Relaxed structures from a DFT study of antisite disorder in TaSi2 (P6222); long-range order parameter 0.90, where 1 is ordered and 0 random

They can include metastable forms, forms that only their symmetry keeps from distorting, and reference structures, such as a clean host or a free molecule. Many lattices were held, and may come from another functional. Learned potentials proposed many of the starting structures, and made any amorphous part.

A periodic cell (126 Si and 63 Ta atoms), relaxed in PBEsol with the lattice free:
189
Lattice="-11.9511 4.117 -0.0001 2.3924 4.1235 -13.2309 -7.1821 -12.3834 -6.6205" pbc="T T T"
Ta -5.99 -6.179 -18.764
Si -13.181 -4.941 -18.76
Si -15.624 -3.481 -18.77
Ta -10.672 -6.193 -18.725
Si -8.309 -4.791 -18.741
Si -4.799 -6.935 -16.585
Ta -9.572 -4.131 -16.556
Ta -4.779 -4.145 -16.557
Si -11.956 -2.847 -16.574
Si -14.327 -1.324 -16.582
Si -9.543 -1.323 -16.57
Ta -11.943 -0.021 -16.553
Ta -7.161 -8.248 -16.491
Si -9.549 -6.922 -16.531
Si -11.98 -5.487 -16.526
Si -7.17 -5.448 -16.538
Ta -14.358 -4.094 -16.542
Si -7.175 -2.834 -16.533
Si -2.374 -2.831 -16.541
Si -4.786 -1.36 -16.536
Ta -7.162 -0.034 -16.524
Si -6.008 3.102 -14.487
Si -10.688 -7.58 -14.364
Si -3.53 -3.483 -14.363
Ta -15.517 -2.121 -14.427
Ta -10.78 -2.037 -14.429
Si -3.634 -0.723 -14.356
Si -8.403 -8.906 -14.301
Si -5.9 -7.602 -14.339
Ta -13.123 -6.236 -14.266
Ta -8.35 -6.191 -14.338
Si -15.559 -4.842 -14.341
Si -10.805 -4.782 -14.345
Si -5.974 -4.805 -14.329
Si -13.074 -3.487 -14.315
Si -8.364 -3.474 -14.336
Ta -5.989 -2.099 -14.337
Si -13.213 -0.676 -14.333
Si -8.435 -0.674 -14.346
Si -5.915 0.568 -14.314
Si -10.709 0.656 -14.347
Si -1.104 0.671 -14.349
Ta -13.132 2.048 -14.347
Ta -8.405 2.024 -14.321
Ta -3.508 1.969 -14.281
Si -10.793 3.457 -14.335
Si -8.257 4.771 -14.342
Ta -6.015 4.934 -12.813
Ta -10.735 -6.205 -12.157
Si -3.706 3.492 -12.159
Si -10.848 4.811 -12.174
Ta -8.509 6.24 -12.221
Si -5.897 -8.925 -12.124
Si -10.503 -8.817 -12.132
Si -13.185 -7.568 -12.094
Si -8.35 -7.567 -12.122
Ta -15.516 -6.224 -12.12
Ta -6.028 -6.224 -12.117
Ta -3.651 -4.878 -12.095
Si -13.091 -4.79 -12.106
Si -8.349 -4.773 -12.11
Si -15.586 -3.481 -12.144
Si -6.009 -3.506 -12.092
Ta -10.72 -3.356 -12.053
Ta -13.162 -2.072 -12.074
Ta -8.312 -2.063 -12.122
Ta -3.623 -2.081 -12.143
Si -1.188 -0.769 -12.106
Si -10.712 -0.662 -12.147
Si -5.995 -0.706 -12.11
Si -3.826 0.538 -12.106
Si -13.205 0.634 -12.127
Si -8.445 0.647 -12.114
Si -1.679 1.724 -12.122
Ta -6.012 2.011 -12.128
Ta -10.774 2.078 -12.119
Si -8.288 3.528 -12.08
Si 1.206 3.503 -12.127
Si -1.213 4.72 -12.091
Ta -7.114 5.511 -10.101
Ta -11.912 -8.299 -9.959
Si -7.154 -11.071 -9.918
Si -9.532 -9.598 -9.891
Ta -7.151 -8.27 -9.919
Si -14.331 -6.979 -9.913
Si -9.537 -6.945 -9.91
Si -4.755 -6.898 -9.916
Si -16.72 -5.47 -9.921
Si -11.923 -5.465 -9.95
Si -7.161 -5.455 -9.878
Ta -14.35 -4.18 -9.893
Si -7.186 -2.833 -9.868
Si -2.43 -2.828 -9.928
Si -9.637 -1.48 -9.893
Si -14.349 -1.363 -9.853
Si -4.819 -1.329 -9.894
Ta -11.987 -0.021 -9.874
Ta -7.235 -0.037 -9.889
Ta -2.429 0.024 -9.935
Si -9.603 1.296 -9.933
Si -4.838 1.295 -9.881
Si -0.054 1.448 -9.942
Si -11.99 2.83 -9.908
Si -7.192 2.79 -9.936
Si -2.353 2.809 -9.916
Ta -9.631 4.15 -9.915
Ta -4.733 4.075 -9.918
Si -9.529 6.918 -9.904
Ta -9.512 -4.203 -9.822
Ta -4.822 -4.105 -9.791
Si -11.995 -2.809 -9.816
Si -15.503 -7.545 -7.757
Ta -8.42 2.013 -7.76
Si -8.319 4.791 -7.761
Ta -10.767 -10.356 -7.69
Ta -5.99 -10.292 -7.725
Si -13.133 -8.894 -7.727
Si -8.407 -8.902 -7.717
Si -10.708 -7.598 -7.723
Si -5.947 -7.578 -7.709
Ta -13.144 -6.186 -7.715
Ta -8.373 -6.195 -7.684
Ta -3.623 -6.176 -7.671
Si -15.619 -4.783 -7.703
Si -10.806 -4.756 -7.68
Si -6.078 -4.771 -7.652
Si -13.193 -3.528 -7.666
Si -3.601 -3.416 -7.662
Ta -5.994 -2.034 -7.666
Ta -1.229 -2.025 -7.712
Si -11.27 -1.735 -7.729
Si -8.463 -0.729 -7.667
Si -3.659 -0.626 -7.718
Si -13.397 -0.535 -7.694
Si -10.744 0.742 -7.742
Si -6.049 0.713 -7.66
Si -1.154 0.684 -7.722
Ta -3.6 2.085 -7.694
Ta 1.189 2.069 -7.7
Si -6.079 3.439 -7.738
Si -10.835 3.479 -7.71
Si -8.331 -3.472 -7.641
Ta -13.095 -2.033 -5.552
Si -5.382 2.283 -5.609
Si -8.344 3.437 -5.588
Si -5.932 -8.912 -5.526
Si -13.204 -7.615 -5.53
Si -8.416 -7.601 -5.501
Ta -15.552 -6.255 -5.542
Ta -10.739 -6.184 -5.513
Ta -5.952 -6.196 -5.492
Si -13.09 -4.794 -5.494
Si -8.304 -4.798 -5.48
Si -3.531 -4.781 -5.485
Si -15.585 -3.496 -5.502
Si -6.022 -3.457 -5.476
Si -10.717 -3.386 -5.54
Ta -3.604 -2.027 -5.487
Si -10.67 -0.691 -5.503
Si -5.947 -0.631 -5.452
Si -1.132 -0.64 -5.507
Si -3.523 0.631 -5.527
Si -13.196 0.694 -5.486
Si -8.373 0.655 -5.516
Ta -10.765 2.045 -5.518
Ta -1.14 2.071 -5.491
Si -10.774 4.761 -5.504
Ta -8.345 -2.075 -5.439
Si -6.991 2.642 -3.635
Si -9.562 1.293 -3.356
Ta -4.77 -4.155 -3.297
Si -11.952 -2.835 -3.324
Si -7.147 -2.849 -3.274
Si -2.389 -2.804 -3.319
Si -9.607 -1.374 -3.305
Si -14.319 -1.339 -3.319
Si -4.772 -1.328 -3.258
Ta -11.94 -0.004 -3.29
Ta -7.178 -0.006 -3.253
Ta -2.385 0.011 -3.302
Si -4.797 1.3 -3.287
Si -11.945 2.799 -3.326
Ta -9.524 4.054 -3.306
Si -8.181 2.375 -1.563
Ta -13.107 2.059 -1.161
Si -1.137 0.667 -1.108
Si -10.879 3.54 -1.137
Si -3.525 -0.763 -1.034
Si -5.883 0.57 -1.048

A periodic cell (126 Si and 63 Ta atoms), relaxed in PBEsol with the lattice free:
189
Lattice="-2.4239 4.1268 13.2647 11.8708 -4.1371 6.5905 7.134 12.3964 -0.0301" pbc="T T T"
Si 1.125 0.668 1.127
Ta 3.535 2.064 1.1
Si 3.488 4.785 1.097
Si 5.879 8.868 1.054
Ta 8.301 10.348 1.099
Ta 5.875 6.14 1.24
Si 9.477 6.939 3.243
Si 4.734 -1.339 3.277
Ta 2.361 -0.014 3.307
Si -0.017 1.321 3.306
Si 4.734 1.304 3.279
Si 2.375 2.812 3.306
Si 7.111 2.79 3.275
Ta 4.739 4.137 3.314
Si 2.37 5.477 3.294
Ta 7.106 8.286 3.319
Si 9.497 9.548 3.299
Si 4.739 9.582 3.263
Si 7.111 11.082 3.289
Si 7.149 5.427 3.363
Si 4.731 6.978 3.358
Si 13.104 8.919 5.423
Ta 8.286 -2.076 5.489
Si 5.879 -0.675 5.486
Si 10.616 -0.67 5.493
Si 3.597 0.655 5.507
Si 8.341 0.671 5.501
Ta 10.742 2.023 5.474
Ta 1.175 2.068 5.504
Ta 5.904 2.053 5.476
Ta 8.411 3.423 5.506
Si 3.526 3.459 5.511
Si 13.012 3.463 5.486
Si 1.36 4.734 5.475
Si 5.996 4.782 5.533
Si 10.721 4.807 5.49
Ta 13.14 6.137 5.47
Ta 3.578 6.188 5.526
Ta 8.3 6.213 5.549
Ta 10.805 7.519 5.499
Si 5.886 7.615 5.536
Si 15.402 7.597 5.465
Si 3.612 8.93 5.485
Si 8.383 8.904 5.504
Ta 5.929 10.324 5.48
Ta 10.674 10.35 5.506
Si 8.247 11.735 5.471
Si 5.929 13.079 5.489
Ta 10.66 -2.08 7.686
Si 8.327 -0.684 7.699
Si 13.08 -0.659 7.708
Si 10.597 0.637 7.701
Si 5.857 0.65 7.705
Ta 3.52 2.071 7.713
Ta 13.013 2.062 7.694
Si 10.559 3.427 7.698
Si 1.184 3.526 7.713
Si 5.942 3.456 7.705
Si 15.464 3.453 7.684
Si 3.485 4.812 7.722
Si 12.981 4.768 7.697
Ta 1.122 6.214 7.652
Ta 5.898 6.198 7.741
Ta 15.405 6.186 7.662
Si 3.575 7.637 7.715
Si 8.326 7.629 7.733
Si 13.018 7.592 7.672
Si 17.848 7.593 7.682
Si 5.845 8.946 7.722
Si 10.611 8.935 7.734
Si 15.366 8.908 7.657
Ta 3.519 10.32 7.662
Ta 8.281 10.343 7.684
Ta 13.044 10.33 7.67
Si 10.727 11.734 7.697
Si 5.954 11.756 7.656
Si 8.273 13.045 7.656
Ta 6.006 14.54 7.708
Ta 8.233 1.986 7.768
Si 8.228 4.772 7.795
Ta 10.596 6.126 7.863
Si 14.227 9.574 9.849
Si 9.495 -1.282 9.852
Ta 7.126 0.029 9.922
Ta 11.87 0.028 9.899
Si 4.737 1.337 9.911
Si 9.512 1.387 9.939
Si 2.387 2.771 9.934
Si 11.808 2.814 9.893
Si 7.122 2.864 9.937
Si -0.118 3.585 9.918
Ta 14.203 4.127 9.899
Ta 4.682 4.151 9.94
Si 2.248 5.475 9.894
Si 11.92 5.484 9.92
Si 14.215 6.946 9.872
Si 4.676 6.97 9.919
Ta 2.319 8.279 9.92
Ta 11.861 8.281 9.932
Ta 16.608 8.27 9.855
Si 9.486 9.641 9.892
Si 7.065 11.024 9.869
Si 11.894 11.087 9.897
Ta 4.734 12.404 9.874
Ta 9.491 12.386 9.883
Si 7.118 13.522 9.888
Si 9.48 4.557 10.014
Si 7.011 5.489 9.977
Si 9.46 7.116 9.969
Ta 7.073 8.323 9.971
Si 4.676 9.711 9.977
Si 15.374 7.581 12.036
Ta 15.428 10.405 11.966
Si 10.622 -0.691 12.06
Si 8.367 0.734 12.144
Si 11.048 1.858 12.053
Ta 5.91 2.08 12.118
Si 3.441 3.476 12.134
Si 13.085 3.505 12.13
Si 1.054 4.826 12.099
Ta 3.475 6.206 12.113
Ta 8.301 6.171 12.127
Ta 13.031 6.179 12.118
Si 5.801 7.543 12.126
Si 10.678 7.578 12.141
Si 8.504 8.827 12.116
Si 13.128 8.938 12.127
Si 6.34 10.074 12.119
Ta 10.681 10.334 12.092
Si 8.281 11.77 12.098
Si 13.027 11.755 12.097
Si 10.724 13.068 12.085
Si 5.914 13.161 12.113
Ta 8.221 14.471 12.067
Si -1.272 3.516 12.171
Si 8.295 3.457 12.185
Si 5.948 4.786 12.152
Si 10.694 4.751 12.167
Si 1.085 7.615 12.151
Si 3.455 8.863 12.222
Ta 4.037 11.371 12.162
Si 8.308 -0.665 14.3
Si 5.848 0.672 14.329
Ta 3.507 2.068 14.32
Si 10.626 3.405 14.339
Si 1.166 3.471 14.339
Si 5.943 3.468 14.341
Si 3.438 4.779 14.328
Si 12.958 4.796 14.337
Ta 5.876 6.189 14.334
Ta 10.648 6.192 14.336
Si 8.319 7.582 14.301
Si 13.067 7.608 14.342
Si 5.784 8.936 14.324
Si 10.589 8.932 14.317
Ta 15.44 9.025 14.253
Ta 8.207 10.306 14.253
Ta 12.992 10.35 14.337
Si 5.802 11.679 14.293
Si 10.703 11.747 14.267
Si 8.159 13.043 14.273
Si 10.674 0.758 14.367
Ta 8.269 2.05 14.417
Si 8.198 4.794 14.363
Si 3.526 7.556 14.375
Ta 7.101 8.268 16.435
Ta 9.467 12.416 16.413
Si 11.822 2.827 16.537
Ta 4.684 4.117 16.539
Si 11.822 5.433 16.536
Si 9.455 6.957 16.522
Si 14.247 6.962 16.54
Ta 11.81 8.266 16.543
Si 9.42 9.648 16.513
Si 16.471 10.963 16.462
Si 11.841 11.089 16.52
Ta 14.232 12.417 16.533
Si 11.829 13.717 16.502
Si 9.482 1.352 16.614
Si 7.075 2.813 16.572
Ta 9.434 4.145 16.555
Si 7.041 5.498 16.553
Si 14.2 9.576 16.559
Si 10.701 4.783 18.747
Ta 13.001 6.184 18.737
Si 13.21 8.825 18.743
Si 8.308 0.65 18.763
Ta 10.627 2.088 18.803
Ta 15.405 10.338 18.763

A periodic cell (126 Si and 63 Ta atoms), relaxed in PBEsol with the lattice free:
189
Lattice="-4.7477 -0.0171 13.261 11.9111 -4.15 6.651 7.1319 12.3875 -0.0125" pbc="T T T"
Si 1.128 0.652 1.1
Ta 3.55 2.041 1.121
Si 3.385 4.682 1.147
Si 5.845 8.892 1.064
Ta 8.29 10.325 1.128
Si 5.607 5.927 1.216
Si 7.126 8.705 3.15
Si 4.818 6.959 3.25
Si 4.784 -1.344 3.321
Ta 2.378 0.002 3.32
Si 4.768 1.304 3.32
Si -0.011 1.361 3.307
Si 2.367 2.797 3.323
Si 7.136 2.8 3.339
Ta 4.756 4.127 3.302
Ta 9.489 4.113 3.31
Si 2.369 5.411 3.339
Ta 11.883 8.256 3.321
Si 9.561 9.597 3.286
Si 4.674 9.657 3.307
Si 7.126 11.231 3.285
Si 7.116 5.464 3.366
Si 9.453 6.942 3.374
Ta 3.618 6.209 5.402
Si 6.041 7.542 5.447
Ta 6.008 10.282 5.439
Ta 8.337 -2.097 5.546
Si 1.156 -0.665 5.534
Si 5.902 -0.696 5.535
Si 10.674 -0.697 5.54
Si -1.14 0.641 5.513
Si 3.632 0.641 5.51
Si 8.384 0.623 5.532
Ta 5.967 2.015 5.529
Ta 10.699 2.018 5.507
Ta 1.18 2.051 5.522
Si 3.531 3.42 5.492
Si 8.281 3.424 5.528
Si 5.961 4.733 5.548
Si 10.773 4.73 5.525
Si 10.679 7.557 5.518
Si 15.413 7.565 5.536
Si 8.349 8.839 5.472
Si 3.677 8.88 5.488
Si 13.144 8.881 5.537
Ta 10.691 10.302 5.501
Ta 13.185 3.353 5.567
Si 1.275 4.769 5.553
Ta 8.349 6.121 5.577
Ta 13.109 6.181 5.59
Ta 3.566 10.295 7.614
Ta 10.692 -2.093 7.749
Si 3.613 -0.667 7.719
Si 1.144 0.642 7.735
Si 5.912 0.638 7.742
Ta -1.178 2.034 7.732
Ta 3.579 2.028 7.714
Ta 8.325 2.023 7.741
Si 10.777 3.421 7.732
Si 1.249 3.455 7.74
Si 15.355 3.459 7.701
Ta 3.65 4.85 7.731
Ta 10.727 6.149 7.716
Ta 6.024 6.181 7.729
Si 3.653 7.576 7.702
Si 8.401 7.567 7.708
Si 17.885 7.572 7.726
Si 5.944 8.88 7.65
Si 10.692 8.871 7.664
Si 15.4 8.896 7.723
Ta 8.36 10.302 7.696
Si 5.98 11.65 7.701
Ta 5.93 -2.086 7.753
Si 8.375 -0.69 7.756
Si 13.099 -0.726 7.765
Si 10.66 0.626 7.758
Si 5.98 3.438 7.76
Si 8.297 4.729 7.751
Si 13.033 4.772 7.795
Ta 1.18 6.188 7.76
Ta 15.457 6.176 7.752
Si 13.028 7.565 7.823
Ta 13.058 1.967 7.862
Si 7.226 -2.781 9.931
Ta -2.368 0.03 9.938
Si 4.763 1.343 9.944
Si 2.398 2.837 9.935
Ta 9.54 4.079 9.938
Si 7.182 5.4 9.933
Si 4.776 6.869 9.929
Si 9.591 6.908 9.862
Ta 7.234 8.236 9.896
Ta 16.647 8.251 9.928
Si 11.953 8.799 9.912
Ta 4.801 9.642 9.925
Si 9.531 9.62 9.913
Si 7.12 11.034 9.934
Si 9.524 -1.337 9.964
Si 4.746 -1.196 9.962
Ta 2.364 -0.027 9.967
Ta 7.133 -0.021 9.97
Ta 11.901 -0.027 9.986
Si 0.005 1.318 9.952
Si 9.528 1.292 9.952
Si 7.162 2.78 9.96
Si 11.903 2.821 9.995
Ta 0.005 4.104 9.953
Ta 14.326 4.074 9.972
Si 2.392 5.443 9.972
Si 11.911 5.424 9.977
Si 14.236 6.917 9.991
Ta 2.377 8.253 9.962
Ta 4.814 4.089 10.071
Ta 8.419 6.261 12.025
Si 3.142 -1.843 12.12
Si 3.62 0.706 12.138
Si 8.335 3.392 12.12
Ta 3.647 6.158 12.146
Si 10.85 7.546 12.062
Si 5.913 7.614 12.133
Si 15.418 7.58 12.125
Si 3.546 11.664 12.145
Ta 8.343 -2.107 12.172
Si 5.917 -0.733 12.207
Si 10.669 -0.703 12.189
Si 0.999 -0.567 12.162
Si 8.386 0.61 12.16
Si -1.179 0.662 12.175
Ta 5.946 2.023 12.168
Ta 10.738 2.001 12.165
Ta 1.184 2.073 12.168
Si -1.229 3.427 12.158
Si 3.528 3.439 12.199
Si 13.07 3.421 12.166
Si 1.294 4.821 12.166
Si 6.092 4.783 12.237
Si 10.745 4.771 12.166
Ta 13.13 6.123 12.201
Si 1.263 7.502 12.205
Si 13.125 8.847 12.165
Si 3.62 8.902 12.178
Si 8.292 8.888 12.192
Ta 5.972 10.329 12.252
Ta 8.36 2.006 14.339
Si 10.751 3.456 14.349
Ta 8.31 4.846 14.321
Ta 8.386 10.316 14.338
Si 8.298 -3.514 14.364
Ta 5.996 -2.114 14.425
Si 3.667 -0.763 14.378
Si -1.115 -0.67 14.412
Si 8.401 -0.696 14.385
Si 1.159 0.649 14.395
Si 5.937 0.624 14.381
Si 10.685 0.621 14.394
Ta 3.581 2.018 14.387
Si 1.243 3.368 14.413
Si 5.967 3.426 14.377
Si 13.069 4.738 14.376
Si 3.499 4.784 14.369
Ta 5.9 6.209 14.445
Ta 10.77 6.215 14.36
Si 3.567 7.57 14.355
Si 8.396 7.568 14.352
Si 13.172 7.557 14.396
Si 5.877 8.88 14.379
Si 10.753 8.952 14.352
Si 7.161 2.801 16.543
Si 7.162 -2.861 16.604
Si 4.791 -1.371 16.616
Si 9.534 -1.349 16.595
Ta 2.399 -0.044 16.588
Ta 7.163 -0.034 16.594
Si 4.774 1.266 16.575
Si 9.536 1.345 16.616
Si 11.943 2.798 16.61
Ta 9.568 4.112 16.572
Si 7.148 5.432 16.646
Si 11.927 5.416 16.582
Si 9.518 6.874 16.578
Si 14.335 6.875 16.566
Ta 11.924 8.208 16.608
Si 9.544 9.524 16.573
Si 6.025 -3.515 18.808
Ta 8.339 -2.106 18.809
Si 8.4 0.619 18.834
Si 10.791 4.734 18.792
Ta 13.094 6.151 18.8
Ta 10.851 1.962 18.874
